Relaxed structures from a DFT study of interstitial S inside the layer in free-standing monolayer 1T-PtS2

They can include metastable forms and reference structures, such as a clean host or a free molecule. Learned potentials proposed many of the starting structures, and made any amorphous part.

A slab (Pt25S51, net moment 2 μB), relaxed in HSE06:
76
Lattice="17.6268 0 0 -8.8134 15.2653 0 0 0 18" pbc="T T F"
S 1.981 0.975 7.607
S 15.416 1.319 7.567
S 8.984 13.015 7.601
S -0.05 4.086 7.744
S 14.009 4.128 7.74
S 1.762 7.125 7.75
S 10.595 10.121 7.722
S 7.07 10.191 7.726
S 5.294 0.992 7.802
S 8.796 1.007 7.813
S 12.286 1.035 7.791
S 3.511 4.032 7.753
S 7.017 4.053 7.788
S 10.521 4.072 7.769
S -1.77 7.138 7.78
S 5.271 7.125 7.763
S 8.784 7.112 7.752
S 12.311 7.122 7.75
S -3.495 10.17 7.803
S 0.017 10.183 7.793
S 3.539 10.195 7.754
S -5.21 13.178 7.805
S -1.74 13.214 7.832
S 1.771 13.24 7.812
S 5.301 13.286 7.762
S -8.699 15.203 7.818
Pt 7.1 12.26 8.943
Pt 10.568 0.003 9.043
Pt 14.066 0.053 9
Pt 1.706 3.024 8.962
Pt 5.261 3.033 9.014
Pt 8.782 3.051 9.019
Pt 12.287 3.079 8.995
Pt 15.762 3.147 8.971
Pt -0.008 6.112 8.985
Pt 3.511 6.088 8.976
Pt 7.028 6.102 8.991
Pt 10.547 6.109 8.983
Pt 14.073 6.134 8.995
Pt -5.276 9.139 8.994
Pt -1.741 9.155 9.024
Pt 1.785 9.16 8.99
Pt 5.305 9.178 8.97
Pt 8.814 9.152 8.964
Pt -6.978 12.134 8.992
Pt 0.027 12.205 9.042
Pt 3.555 12.23 8.996
Pt -5.256 15.201 9.042
Pt -1.76 15.249 9.05
Pt -3.483 12.18 9.06
Pt 0.185 0.086 10.201
S 3.475 2.008 10.224
S 10.55 2.049 10.249
S 14.05 2.09 10.221
S 1.745 5.034 10.17
S 5.263 5.079 10.218
S 8.787 5.098 10.224
S 12.309 5.115 10.215
S -1.784 5.161 10.241
S 0.033 8.135 10.227
S 3.55 8.132 10.194
S 7.052 8.15 10.199
S 10.566 8.141 10.203
S -3.519 8.156 10.247
S 1.812 11.184 10.233
S 5.366 11.238 10.167
S 8.833 11.187 10.185
S 7.025 2.033 10.257
S -0.142 2.334 10.341
S -5.255 11.135 10.26
S -1.719 11.169 10.279
S -3.506 14.223 10.289
S -0.002 14.233 10.284
S 3.53 14.239 10.262
S 6.933 14.223 10.294
S -6.791 13.98 10.433

A slab (Pt25S51, charge -2), relaxed in HSE06:
76
Lattice="17.6268 0 0 -8.8134 15.2653 0 0 0 18" pbc="T T F"
S -0.428 4.3 7.105
S 1.768 7.109 7.24
S 12.267 7.122 7.193
S -1.815 7.171 7.197
S -3.554 10.19 7.226
S -0.009 10.2 7.235
S 3.544 10.186 7.218
S 7.064 10.15 7.213
S 10.552 10.174 7.234
S 10.586 4.038 7.299
S 14.061 4.027 7.297
S 5.314 7.073 7.251
S 8.789 7.076 7.251
S -1.768 13.247 7.34
S 1.78 13.246 7.292
S 5.317 13.273 7.34
S 8.814 1.001 7.369
S 12.401 1.01 7.397
S 7.027 4.019 7.357
S -5.305 13.269 7.402
S 8.842 13.266 7.373
S 5.251 0.982 7.531
S 3.522 3.934 7.513
S 16.006 1.021 7.663
S 1.734 1.052 7.849
Pt 14.055 6.139 8.424
Pt 5.292 9.136 8.444
Pt 1.768 9.166 8.441
Pt 12.318 9.151 8.446
Pt 3.526 6.1 8.509
Pt 7.043 6.076 8.527
Pt 10.557 6.091 8.485
Pt -0.056 6.185 8.454
Pt 8.804 9.127 8.459
Pt -1.78 9.186 8.453
Pt -3.512 12.193 8.546
Pt 0.016 12.207 8.509
Pt 3.539 12.203 8.499
Pt 7.05 12.164 8.514
Pt 8.827 3.028 8.577
Pt 12.335 3.047 8.583
Pt 10.587 12.166 8.565
Pt -1.737 15.238 8.636
Pt 1.786 15.251 8.569
Pt 5.318 3.001 8.725
Pt -1.807 3.174 8.651
Pt 5.321 15.255 8.676
Pt 1.756 3.162 8.833
Pt -5.247 15.215 8.827
Pt 8.832 15.094 8.941
S 12.333 5.127 9.718
S -1.843 5.271 9.716
S 1.717 5.271 9.741
S 7.04 8.137 9.698
S 10.567 8.132 9.69
S -3.544 8.159 9.654
S 0.005 8.215 9.697
S 3.524 8.17 9.673
S -5.267 11.127 9.74
S 5.28 11.138 9.7
S 8.798 11.119 9.727
S -1.732 11.184 9.74
S 1.78 11.172 9.698
S 10.576 2.005 9.823
S 5.28 5.122 9.802
S 8.822 5.083 9.761
S 0.051 14.202 9.791
S 3.513 14.193 9.793
S 7.131 2.001 9.878
S 14.074 2.049 9.9
S 6.954 14.042 9.917
S -3.426 14.142 9.887
S -6.971 14.035 9.994
S -0.053 2.9 10.166
S 3.976 1.783 10.252
S -0.123 1.044 10.895

A slab (Pt25S51, charge -1, net moment 1 μB), relaxed in HSE06:
76
Lattice="17.6268 0 0 -8.8134 15.2653 0 0 0 18" pbc="T T F"
S 2.008 1.038 7.638
S 15.429 1.279 7.602
S 8.927 13.001 7.641
S 3.569 4.059 7.716
S 1.766 7.12 7.742
S 5.304 7.118 7.748
S 7.088 10.147 7.719
S 3.535 10.181 7.741
S 5.335 1.027 7.766
S 8.808 1.029 7.804
S 12.274 1.061 7.786
S -0.031 4.075 7.758
S 7.063 4.073 7.785
S 10.555 4.087 7.807
S 14.037 4.112 7.789
S -1.774 7.129 7.798
S 8.822 7.117 7.787
S 12.33 7.128 7.807
S 10.595 10.135 7.771
S -3.51 10.172 7.821
S 0.004 10.178 7.782
S -5.232 13.199 7.816
S -1.749 13.224 7.818
S 1.757 13.243 7.795
S 5.275 13.259 7.756
S -8.737 15.217 7.897
Pt 1.76 3.046 8.944
Pt 7.059 12.221 8.944
Pt 10.562 0.003 9.035
Pt 14.036 0.023 8.997
Pt 5.295 3.051 8.994
Pt 8.806 3.059 9.032
Pt 12.311 3.073 9.032
Pt 15.815 3.106 9.001
Pt -3.531 6.123 9.039
Pt 0.005 6.105 8.989
Pt 3.529 6.095 8.961
Pt 7.051 6.109 9.001
Pt 10.571 6.115 9.035
Pt -5.275 9.158 9.04
Pt -1.745 9.156 9.03
Pt 1.779 9.154 8.979
Pt 5.303 9.166 8.963
Pt 8.822 9.157 8.999
Pt -6.998 12.182 9.024
Pt 0.016 12.205 9.028
Pt 3.533 12.215 8.987
Pt -5.236 15.239 9.018
Pt -1.753 15.261 9.036
Pt -3.494 12.198 9.058
Pt 0.005 -0.001 10.24
S 3.517 2.036 10.201
S 14.077 2.052 10.239
S 1.773 5.058 10.17
S 5.276 5.091 10.21
S 0.035 8.135 10.225
S 3.541 8.135 10.19
S 7.045 8.154 10.212
S 1.79 11.176 10.224
S 5.322 11.207 10.171
S 8.811 11.204 10.206
S 7.041 2.036 10.251
S 10.56 2.035 10.265
S -0.016 2.293 10.337
S -1.746 5.131 10.258
S 8.799 5.099 10.254
S 12.335 5.107 10.267
S -3.503 8.16 10.279
S 10.575 8.154 10.255
S -5.26 11.179 10.281
S -1.725 11.178 10.273
S 6.824 14.14 10.333
S -3.497 14.239 10.276
S -0.003 14.227 10.275
S 3.502 14.22 10.253
S -6.816 14.117 10.398

A slab (Pt25S51, charge -2, net moment 2 μB), relaxed in HSE06:
76
Lattice="17.6268 0 0 -8.8134 15.2653 0 0 0 18" pbc="T T F"
S 0.874 0.333 7.058
S 2.506 1.304 7.614
S 15.622 0.988 8.099
S 10.7 10.182 8.08
S 8.647 13.018 8.088
S -5.23 13.196 8.052
S 5.466 1.056 8.194
S -0.017 4.121 8.162
S 14.019 4.077 8.23
S -1.787 7.127 8.241
S -3.507 10.159 8.199
S 12.266 0.993 8.332
S 7.092 4.102 8.331
S 10.541 4.065 8.333
S 3.579 4.19 8.284
S 1.77 7.149 8.341
S 12.306 7.103 8.268
S -0.001 10.187 8.311
S -1.717 13.244 8.281
S 8.833 1.018 8.362
S 5.276 7.134 8.4
S 8.751 7.11 8.374
S 6.971 10.103 8.373
S 3.498 10.176 8.391
S 1.751 13.224 8.383
S 5.204 13.177 8.352
Pt 8.638 15.151 9.095
Pt 3.612 0.02 9.222
Pt 15.837 3.025 9.341
Pt 1.78 3.065 9.318
Pt 10.563 12.209 9.273
Pt -5.29 9.163 9.429
Pt -3.535 12.208 9.404
Pt 12.317 3.049 9.524
Pt 5.301 3.067 9.485
Pt -0.021 6.099 9.479
Pt 10.559 6.114 9.54
Pt 14.083 6.095 9.472
Pt -1.783 9.152 9.489
Pt 8.799 9.156 9.525
Pt 7.003 12.161 9.53
Pt 5.231 15.242 9.521
Pt -1.75 15.26 9.543
Pt 8.809 3.058 9.582
Pt 3.501 6.129 9.603
Pt 7.022 6.103 9.616
Pt 5.241 9.14 9.643
Pt 1.725 9.154 9.59
Pt -0.021 12.202 9.567
Pt 3.488 12.193 9.628
Pt 1.742 15.254 9.609
S 0.033 1.901 10.334
S -7.104 14.348 10.293
S 3.498 1.975 10.554
S -1.768 5.019 10.639
S -5.331 11.241 10.569
S 8.88 11.232 10.63
S 14.128 2.039 10.68
S 12.349 5.089 10.735
S -3.543 8.131 10.701
S 10.602 8.185 10.698
S -1.826 11.185 10.722
S -3.599 14.224 10.655
S 7.07 14.263 10.689
S 7.023 2.028 10.77
S 10.58 2.039 10.812
S 5.243 5.048 10.802
S 8.817 5.095 10.807
S 1.695 5.185 10.811
S -0.06 8.113 10.76
S 1.706 11.176 10.838
S -0.028 14.219 10.83
S 3.506 14.238 10.846
S 3.457 8.148 10.867
S 6.882 8.052 10.942
S 5.257 11.189 10.858

A slab (Pt25S51, charge +2, net moment 2 μB), relaxed in rev-vdW-DF2:
76
Lattice="17.756 0 0 -8.878 15.3771 0 0 0 18" pbc="T T F"
S 15.514 1.296 7.474
S 1.928 0.962 7.609
S 9.01 13.231 7.611
S 5.332 1.005 7.717
S 8.865 1.019 7.719
S 12.375 1.054 7.681
S -0.031 4.08 7.687
S 3.52 4.053 7.701
S 7.074 4.1 7.707
S 10.619 4.121 7.694
S 14.152 4.137 7.678
S -1.768 7.177 7.736
S 1.766 7.169 7.708
S 5.309 7.188 7.708
S 8.865 7.203 7.705
S 12.428 7.193 7.716
S 3.555 10.267 7.709
S 7.13 10.306 7.701
S 10.674 10.259 7.714
S 1.781 13.323 7.739
S 5.332 13.367 7.691
S 0.013 10.247 7.759
S -3.518 10.25 7.764
S -5.254 13.287 7.752
S -1.756 13.302 7.766
S -8.776 15.324 8.187
Pt 14.166 0.053 8.932
Pt 1.73 3.022 8.943
Pt 8.857 3.085 8.95
Pt 12.387 3.101 8.935
Pt 15.916 3.088 8.928
Pt 3.542 6.129 8.943
Pt 7.089 6.16 8.945
Pt 10.636 6.167 8.948
Pt 5.343 9.248 8.944
Pt 7.129 12.37 8.946
Pt 10.646 0.006 8.972
Pt 5.314 3.063 8.957
Pt 0 6.131 8.96
Pt 14.196 6.158 8.969
Pt -5.312 9.222 8.985
Pt -1.755 9.212 9.003
Pt 1.796 9.217 8.969
Pt 8.884 9.246 8.955
Pt -7.037 12.281 8.994
Pt -3.507 12.278 9.033
Pt 0.025 12.294 9.004
Pt 3.571 12.315 8.962
Pt -5.276 15.333 8.995
Pt -1.764 15.369 8.987
S 3.533 2.029 10.217
S 7.093 2.061 10.209
S 10.633 2.071 10.198
S 14.148 2.086 10.209
S -1.786 5.121 10.216
S 1.773 5.053 10.165
S 5.32 5.114 10.19
S 8.86 5.138 10.188
S 12.403 5.137 10.197
S -3.552 8.189 10.231
S 0.031 8.167 10.222
S 3.587 8.182 10.179
S 7.111 8.215 10.19
S 10.642 8.206 10.207
S 1.823 11.269 10.223
S 5.391 11.317 10.167
S 8.89 11.304 10.217
S 0.012 14.361 10.233
S 3.553 14.366 10.219
S -5.314 11.25 10.256
S -1.736 11.255 10.27
S -3.522 14.355 10.257
S -0.104 2.28 10.366
S 6.858 14.328 10.368
Pt -8.76 15.316 10.387
S -6.777 14.161 10.526

A slab (Pt25S51, charge +1, net moment 1 μB), relaxed in r2SCAN+rVV10:
76
Lattice="17.6178 0 0 -8.8089 15.2574 0 0 0 18" pbc="T T F"
S 15.424 1.305 7.487
S 1.905 0.938 7.585
S 8.969 13.093 7.589
S 12.292 1.03 7.722
S 3.494 4.017 7.71
S 7.01 4.048 7.731
S -0.039 4.071 7.694
S 10.523 4.07 7.706
S 14.02 4.116 7.673
S -1.758 7.134 7.73
S 1.758 7.123 7.707
S 5.269 7.125 7.71
S 8.785 7.121 7.698
S 12.316 7.126 7.697
S 10.59 10.147 7.684
S 3.538 10.196 7.711
S 7.075 10.212 7.687
S 5.319 13.278 7.708
S 5.273 0.983 7.759
S 8.794 1 7.756
S -3.489 10.173 7.761
S 0.019 10.179 7.756
S -5.216 13.178 7.772
S -1.741 13.204 7.788
S 1.778 13.229 7.76
S -8.679 15.204 8.131
Pt 12.289 3.076 8.949
Pt 15.772 3.117 8.928
Pt 3.512 6.084 8.946
Pt 10.546 6.108 8.944
Pt 5.307 9.177 8.942
Pt 8.813 9.157 8.939
Pt 7.103 12.269 8.94
Pt 10.573 0.004 9.004
Pt 14.096 0.056 8.955
Pt 1.7 3.014 8.952
Pt 5.257 3.029 8.985
Pt 8.781 3.05 8.977
Pt -0.002 6.103 8.959
Pt 7.028 6.101 8.953
Pt 14.075 6.124 8.956
Pt -5.272 9.141 8.968
Pt -1.738 9.149 8.999
Pt 1.789 9.156 8.967
Pt -6.983 12.151 8.984
Pt -3.483 12.178 9.043
Pt 0.032 12.202 9.016
Pt 3.564 12.227 8.969
Pt -5.266 15.195 9.03
Pt -1.758 15.243 9.02
S 3.472 2.009 10.231
S 7.026 2.038 10.241
S 10.554 2.054 10.225
S 14.05 2.087 10.211
S 1.754 5.026 10.164
S -1.784 5.121 10.215
S 5.267 5.075 10.203
S 8.787 5.095 10.2
S 12.306 5.105 10.193
S -3.521 8.135 10.227
S 0.035 8.122 10.221
S 3.559 8.125 10.182
S 7.055 8.145 10.186
S 10.561 8.135 10.191
S 1.822 11.186 10.226
S 5.372 11.232 10.164
S 8.828 11.186 10.201
S 3.559 14.255 10.236
S -5.267 11.134 10.255
S -1.717 11.166 10.275
S -3.509 14.231 10.282
S 0.012 14.241 10.263
Pt 0.203 0.091 10.394
S -0.137 2.348 10.416
S 6.907 14.21 10.353
S -6.782 13.972 10.513

A slab (Pt25S51, charge +1, net moment 1 μB), relaxed in rev-vdW-DF2:
76
Lattice="17.756 0 0 -8.878 15.3771 0 0 0 18" pbc="T T F"
S 15.664 1.306 7.542
S 8.966 12.915 7.537
S 1.881 1.085 7.611
S 5.304 1.013 7.737
S 8.867 1.013 7.742
S 12.42 1.043 7.716
S -0.029 4.14 7.746
S 3.529 4.086 7.734
S 7.074 4.085 7.736
S 10.626 4.098 7.721
S 14.159 4.142 7.708
S 5.311 7.175 7.739
S 8.862 7.157 7.72
S 12.423 7.174 7.729
S 7.113 10.239 7.714
S 10.669 10.192 7.709
S 3.563 10.264 7.739
S -5.304 13.283 7.747
S 1.791 13.333 7.741
S 5.365 13.353 7.705
S -1.77 7.195 7.769
S 1.77 7.19 7.754
S -3.532 10.248 7.771
S 0.013 10.26 7.768
S -1.767 13.315 7.758
S 0.078 0.043 8.16
Pt 14.228 0.043 8.946
Pt 7.151 12.306 8.942
Pt 10.664 0.006 8.984
Pt 1.738 3.09 8.988
Pt 5.305 3.064 8.985
Pt 8.859 3.07 8.977
Pt 12.404 3.092 8.964
Pt 15.919 3.148 8.977
Pt 3.542 6.149 8.991
Pt 7.087 6.14 8.976
Pt 10.639 6.144 8.969
Pt -3.561 6.171 8.996
Pt -0.002 6.175 9.014
Pt -5.314 9.209 8.997
Pt -1.76 9.235 9.02
Pt 1.794 9.24 9
Pt 5.338 9.236 8.981
Pt 8.88 9.199 8.963
Pt 10.687 12.214 8.975
Pt -3.531 12.288 9.018
Pt 0.021 12.311 9.002
Pt 3.584 12.322 8.97
Pt -5.332 15.338 8.99
Pt -1.783 15.37 8.994
S 3.517 2.031 10.233
S 7.085 2.05 10.231
S 10.645 2.06 10.221
S 14.174 2.082 10.228
S 1.774 5.109 10.231
S 5.316 5.113 10.229
S 8.863 5.119 10.218
S 12.41 5.132 10.221
S 3.571 8.201 10.23
S 7.106 8.192 10.219
S 10.648 8.184 10.221
S 8.89 11.239 10.224
S 1.818 11.301 10.233
S 5.37 11.307 10.211
S -3.568 14.359 10.236
S 0.008 14.369 10.234
S 3.594 14.374 10.213
S -1.794 5.169 10.267
S -3.546 8.204 10.258
S 0.023 8.217 10.262
S -5.3 11.241 10.269
S -1.75 11.287 10.264
S 6.969 14.278 10.322
Pt 0.17 0.101 10.353
S -0.095 2.376 10.463
S -6.869 14.108 10.461

A slab (Pt25S51, net moment 2 μB), relaxed in r2SCAN+rVV10:
76
Lattice="17.6178 0 0 -8.8089 15.2574 0 0 0 18" pbc="T T F"
S 1.98 1.139 7.619
S 15.539 1.281 7.594
S 8.882 12.819 7.594
S 14.022 4.122 7.738
S 10.581 10.083 7.738
S 0.099 0.057 7.76
S 5.29 1.018 7.8
S 8.801 1.01 7.809
S 12.307 1.034 7.773
S -0.016 4.114 7.773
S 3.527 4.07 7.8
S 7.024 4.055 7.812
S 10.532 4.062 7.782
S -1.761 7.14 7.793
S 1.768 7.134 7.802
S 5.275 7.116 7.809
S 8.784 7.09 7.782
S 12.312 7.108 7.765
S 7.05 10.141 7.773
S -3.506 10.161 7.793
S 0.017 10.181 7.799
S 3.54 10.18 7.797
S -5.252 13.185 7.774
S -1.746 13.221 7.803
S 1.777 13.232 7.798
S 5.317 13.241 7.769
Pt 10.581 0.003 9.048
Pt 14.109 0.035 8.999
Pt 1.733 3.073 9.031
Pt 12.305 3.068 9.016
Pt 15.793 3.136 8.991
Pt -0.004 6.128 9.044
Pt 10.554 6.093 9.025
Pt 14.078 6.126 9.025
Pt 8.81 9.122 9.017
Pt 12.345 9.128 9.025
Pt -1.747 9.162 9.047
Pt 1.777 9.168 9.047
Pt 5.294 9.161 9.048
Pt 10.614 12.109 8.992
Pt -3.502 12.189 9.045
Pt 0.02 12.212 9.048
Pt 3.553 12.222 9.028
Pt 7.086 12.202 8.999
Pt -5.279 15.22 9.032
Pt 5.27 3.042 9.059
Pt 8.792 3.044 9.051
Pt 3.516 6.104 9.056
Pt 7.032 6.091 9.051
Pt -1.763 15.249 9.056
Pt 0.168 0.096 10.158
S 3.486 2.012 10.286
S 7.033 2.025 10.306
S 10.568 2.038 10.288
S 14.074 2.071 10.255
S -1.784 5.138 10.286
S 1.746 5.085 10.287
S 5.27 5.077 10.305
S 8.799 5.08 10.291
S 12.321 5.096 10.268
S -3.51 8.145 10.294
S 3.528 8.143 10.3
S 7.05 8.132 10.288
S 10.574 8.122 10.268
S 0.014 8.155 10.296
S -5.251 11.142 10.287
S -1.739 11.19 10.297
S 1.793 11.206 10.285
S 5.319 11.216 10.274
S 8.831 11.153 10.255
S -3.53 14.226 10.288
S 0.008 14.24 10.3
S 6.962 14.191 10.328
S 3.564 14.255 10.274
S -0.117 2.337 10.404
S -6.841 13.988 10.406

A slab (Pt25S51), relaxed in rev-vdW-DF2:
76
Lattice="17.756 0 0 -8.878 15.3771 0 0 0 18" pbc="T T F"
S 2.091 1.208 7.599
S 15.654 1.215 7.598
S 8.879 12.954 7.597
S 5.359 1.047 7.742
S 12.398 1.047 7.746
S 3.586 4.117 7.742
S 14.17 4.118 7.746
S 7.106 10.213 7.743
S 10.651 10.212 7.744
S 8.878 1.029 7.766
S -0.002 4.115 7.759
S 7.112 4.106 7.763
S 10.645 4.106 7.764
S -1.778 7.181 7.777
S 1.776 7.181 7.775
S 5.33 7.174 7.765
S 8.878 7.165 7.763
S 12.426 7.174 7.767
S -3.548 10.247 7.777
S 3.548 10.248 7.775
S 0 10.251 7.78
S -5.314 13.318 7.757
S -1.771 13.326 7.775
S 1.771 13.326 7.776
S 5.315 13.321 7.759
S 0.008 0 8.154
Pt 3.589 0.009 8.988
Pt 7.107 -0.001 9.018
Pt 10.649 -0.001 9.019
Pt 14.167 0.011 8.991
Pt 1.802 3.103 8.988
Pt 5.343 3.085 9.004
Pt 8.878 3.077 9.013
Pt 12.413 3.085 9.007
Pt 15.952 3.104 8.992
Pt 7.104 6.15 9.013
Pt 10.652 6.15 9.014
Pt -3.553 6.156 9.02
Pt 0 6.158 9.02
Pt 3.553 6.156 9.018
Pt -5.323 9.222 9.019
Pt -1.775 9.227 9.026
Pt 1.775 9.227 9.025
Pt 5.324 9.223 9.018
Pt 8.878 9.208 9.006
Pt -3.545 12.298 9.019
Pt 0 12.301 9.025
Pt 3.545 12.299 9.019
Pt 7.092 12.264 8.989
Pt 10.664 12.263 8.989
S 3.567 2.059 10.248
S 8.878 11.258 10.249
Pt 17.753 0.001 10.312
S 7.105 2.051 10.259
S 10.65 2.051 10.261
S 14.188 2.06 10.252
S -1.776 5.133 10.267
S 1.777 5.131 10.263
S 5.329 5.128 10.259
S 8.877 5.126 10.262
S 12.426 5.128 10.262
S -3.549 8.203 10.273
S 0.001 8.201 10.271
S 3.55 8.202 10.27
S 7.101 8.198 10.26
S 10.654 8.198 10.261
S -5.322 11.273 10.265
S -1.776 11.277 10.27
S 1.776 11.277 10.27
S 5.323 11.273 10.263
S 3.545 14.349 10.265
S -3.547 14.35 10.263
S -0.001 14.35 10.271
S -0.001 2.316 10.401
S -6.875 14.22 10.397
S 6.871 14.218 10.403

A slab (Pt25S51, charge -1, net moment 1 μB), relaxed in r2SCAN+rVV10:
76
Lattice="17.6178 0 0 -8.8089 15.2574 0 0 0 18" pbc="T T F"
S 15.62 1.153 7.649
S 2.119 1.253 7.611
S 8.783 12.795 7.61
S 8.811 1.032 7.788
S 12.292 1.05 7.755
S 5.332 1.061 7.761
S 0.01 4.092 7.788
S 3.573 4.106 7.789
S 7.059 4.083 7.808
S 10.557 4.077 7.797
S 14.046 4.088 7.756
S -1.763 7.123 7.792
S 1.771 7.125 7.816
S 5.291 7.117 7.82
S 8.803 7.103 7.809
S 12.321 7.111 7.789
S 7.04 10.11 7.789
S 10.557 10.11 7.762
S -3.527 10.162 7.781
S 0.002 10.17 7.79
S 3.524 10.161 7.816
S -5.276 13.218 7.757
S -1.755 13.231 7.78
S 1.759 13.223 7.79
S 5.27 13.203 7.788
S 17.52 0.058 7.861
Pt 3.564 0.01 8.99
Pt 7.052 0.003 9.033
Pt 10.567 0.001 9.034
Pt -1.776 3.084 9.011
Pt 1.789 3.087 9.024
Pt 5.302 3.064 9.045
Pt 8.811 3.054 9.05
Pt 12.32 3.059 9.03
Pt -3.526 6.106 9.036
Pt -0.001 6.113 9.048
Pt 8.807 9.134 9.047
Pt 12.333 9.149 9.035
Pt -1.764 9.156 9.035
Pt -3.521 12.205 9.017
Pt -0.003 12.208 9.035
Pt 3.514 12.202 9.048
Pt 7.03 12.166 9.024
Pt 10.582 12.167 8.99
Pt 5.249 15.254 9.01
Pt 3.525 6.113 9.071
Pt 7.048 6.103 9.067
Pt 10.57 6.101 9.051
Pt 5.278 9.148 9.071
Pt 1.757 9.158 9.057
Pt -8.796 15.249 10.201
S 3.537 2.033 10.271
S 7.052 2.026 10.292
S 10.573 2.028 10.287
S 14.089 2.037 10.258
S -1.767 5.096 10.281
S 1.753 5.105 10.311
S 5.284 5.088 10.314
S 8.814 5.083 10.309
S 12.339 5.087 10.288
S -3.515 8.14 10.29
S -0.011 8.147 10.296
S 7.044 8.137 10.315
S 10.58 8.138 10.294
S 3.502 8.15 10.331
S -5.273 11.189 10.269
S -1.766 11.192 10.276
S 1.748 11.194 10.295
S 5.264 11.188 10.311
S 8.817 11.179 10.272
S -3.516 14.231 10.268
S 0.002 14.232 10.289
S 3.511 14.24 10.28
S 0 2.265 10.389
S -6.831 14.117 10.366
S 6.847 14.125 10.39

A slab (Pt25S51, charge -1, net moment 1 μB), relaxed in rev-vdW-DF2:
76
Lattice="17.756 0 0 -8.878 15.3771 0 0 0 18" pbc="T T F"
S 2.105 1.214 7.616
S 15.656 1.212 7.617
S 8.879 12.947 7.616
S 8.878 1.038 7.79
S 5.373 1.061 7.759
S 12.384 1.06 7.758
S 0.002 4.118 7.771
S 3.603 4.124 7.764
S 7.117 4.11 7.8
S 10.638 4.11 7.798
S 14.153 4.123 7.759
S -1.781 7.178 7.789
S 1.784 7.178 7.793
S 5.338 7.17 7.797
S 8.877 7.159 7.801
S 12.419 7.17 7.792
S -3.551 10.243 7.788
S 3.553 10.243 7.792
S 7.109 10.195 7.764
S 10.646 10.194 7.761
S 0.001 10.25 7.785
S -5.311 13.318 7.769
S -1.769 13.331 7.787
S 1.771 13.33 7.788
S 5.313 13.317 7.77
S 17.75 0.004 7.872
Pt 3.593 0.004 9.001
Pt 7.108 0 9.037
Pt 10.649 0 9.036
Pt 14.165 0.004 9
Pt 1.8 3.107 9.002
Pt 5.343 3.084 9.036
Pt 8.878 3.077 9.05
Pt 12.414 3.084 9.033
Pt 15.957 3.107 9
Pt -3.553 6.155 9.038
Pt 0.001 6.157 9.032
Pt 3.554 6.155 9.044
Pt -5.324 9.222 9.039
Pt -1.774 9.226 9.035
Pt 1.775 9.226 9.038
Pt 5.325 9.222 9.044
Pt 8.878 9.208 9.037
Pt -3.545 12.298 9.029
Pt 0.001 12.301 9.034
Pt 3.546 12.298 9.031
Pt 7.087 12.265 9.002
Pt 10.671 12.265 9.001
Pt 7.104 6.15 9.054
Pt 10.652 6.15 9.051
Pt -8.874 15.374 10.195
S 7.104 2.043 10.291
S 10.653 2.044 10.289
S 3.56 2.054 10.263
S 14.196 2.055 10.261
S -1.772 5.135 10.278
S 1.771 5.135 10.282
S 5.322 5.128 10.295
S 8.879 5.125 10.304
S 12.435 5.129 10.29
S -3.54 8.207 10.294
S -0.001 8.205 10.283
S 3.54 8.208 10.3
S 7.098 8.204 10.296
S 10.66 8.203 10.292
S -5.315 11.274 10.279
S -1.771 11.274 10.281
S 1.772 11.275 10.283
S 5.317 11.276 10.281
S 8.879 11.268 10.263
S -3.542 14.343 10.278
S 0.001 14.34 10.292
S 3.544 14.345 10.277
S 0 2.289 10.381
S -6.89 14.23 10.384
S 6.895 14.233 10.381

A slab (Pt25S51, charge -2), relaxed in r2SCAN+rVV10:
76
Lattice="17.6178 0 0 -8.8089 15.2574 0 0 0 18" pbc="T T F"
S 12.282 7.11 7.127
S -3.546 10.185 7.149
S 7.054 10.153 7.136
S 10.549 10.169 7.147
S 10.59 4.039 7.227
S -0.287 4.233 7.154
S -1.791 7.146 7.151
S 1.762 7.119 7.186
S 5.305 7.082 7.17
S 8.789 7.073 7.169
S -0.006 10.207 7.18
S 3.534 10.193 7.161
S 1.773 13.25 7.236
S 8.811 1.012 7.301
S 12.394 1.013 7.344
S 7.016 4.016 7.275
S 14.09 4.026 7.255
S -1.77 13.248 7.272
S -5.304 13.28 7.318
S 5.305 13.278 7.286
S 8.825 13.27 7.293
S 5.235 0.997 7.418
S 3.504 3.966 7.393
S 15.993 1.033 7.617
S 1.693 1.054 7.73
Pt 10.556 6.091 8.431
Pt 14.062 6.138 8.4
Pt 5.287 9.14 8.394
Pt 8.801 9.125 8.394
Pt -1.78 9.194 8.412
Pt 1.764 9.173 8.409
Pt 12.316 9.15 8.388
Pt 8.822 3.038 8.525
Pt 12.324 3.049 8.545
Pt 3.527 6.114 8.455
Pt 7.04 6.079 8.46
Pt -0.031 6.181 8.452
Pt -3.516 12.193 8.491
Pt 0.008 12.214 8.471
Pt 3.531 12.207 8.466
Pt 7.04 12.161 8.464
Pt 10.58 12.164 8.494
Pt 1.778 15.255 8.531
Pt 5.286 3.021 8.631
Pt -1.751 15.248 8.57
Pt 5.314 15.255 8.648
Pt -1.783 3.167 8.651
Pt -5.271 15.228 8.731
Pt 1.747 3.164 8.758
Pt 8.821 15.08 8.889
S 10.561 8.134 9.649
S -3.545 8.168 9.63
S 8.813 5.093 9.721
S 12.323 5.13 9.696
S -1.83 5.279 9.733
S 1.751 5.274 9.745
S 7.04 8.136 9.656
S -0.001 8.215 9.683
S 3.528 8.172 9.652
S -5.272 11.127 9.694
S 5.277 11.133 9.679
S 8.797 11.115 9.682
S -1.739 11.193 9.721
S 1.773 11.177 9.685
S 7.081 2.015 9.833
S 10.561 2.014 9.807
S 5.279 5.125 9.753
S -3.453 14.179 9.841
S 0.029 14.215 9.767
S 3.504 14.197 9.78
S 14.068 2.063 9.89
S -6.955 14.026 9.944
S 6.95 14.028 9.9
S 3.821 1.875 10.116
S -0.028 2.885 10.177
S -0.077 1.016 10.873
